Relaxed point defects in BaAgGe (P63/mmc)

Each is one defect in a periodic cell, named by the atoms that it adds and removes. Nearby atoms may have rearranged, and its site needn't be the most stable one. Unless it was free, the lattice is the bulk crystal's, which may come from another functional.

One Ba vacancy (Ag18Ba17Ge18, net moment 7.3 μB), relaxed in r2SCAN:
53
Lattice="0 0 9.7825 13.5764 0 0 -6.7882 11.7575 0" pbc="T T T"
Ba 4.471 0 0
Ba 9.105 0 0
Ba -2.236 3.872 0
Ba 2.236 3.872 0
Ba 0 7.838 0.014
Ba -4.553 7.885 0
Ba 4.553 7.885 0
Ge 6.788 1.311 2.422
Ag 4.533 2.617 2.432
Ag 9.044 2.617 2.432
Ge 0 5.202 2.435
Ge 4.529 5.223 2.422
Ge 9.047 5.223 2.422
Ag -2.26 6.534 2.423
Ag 2.26 6.534 2.423
Ag 6.788 6.523 2.432
Ge -2.283 9.156 2.435
Ge 2.283 9.156 2.435
Ag 0 10.447 2.423
Ag 0 2.568 2.486
Ag -4.564 10.473 2.486
Ag 4.564 10.473 2.486
Ge 2.275 1.313 2.55
Ge 11.302 1.313 2.55
Ge 6.788 9.131 2.55
Ba 0 0 4.891
Ba 4.57 0 4.891
Ba 9.007 0 4.891
Ba 6.788 3.919 4.908
Ba -2.285 3.957 4.891
Ba 2.285 3.957 4.891
Ba -4.503 7.8 4.891
Ba 0 7.838 4.874
Ba 4.503 7.8 4.891
Ge 0 2.626 7.232
Ge -4.514 10.444 7.232
Ge 4.514 10.444 7.232
Ag 2.224 1.284 7.296
Ag 11.352 1.284 7.296
Ge 4.505 2.601 7.348
Ge 9.071 2.601 7.348
Ge 6.788 6.555 7.348
Ag 6.788 9.189 7.296
Ag 6.788 1.31 7.359
Ag 0 5.234 7.35
Ag 4.529 5.224 7.359
Ag 9.048 5.224 7.359
Ge -2.259 6.534 7.36
Ge 2.259 6.534 7.36
Ag -2.255 9.14 7.35
Ag 2.255 9.14 7.35
Ge 0 10.447 7.36
Ba 6.788 3.919 9.768
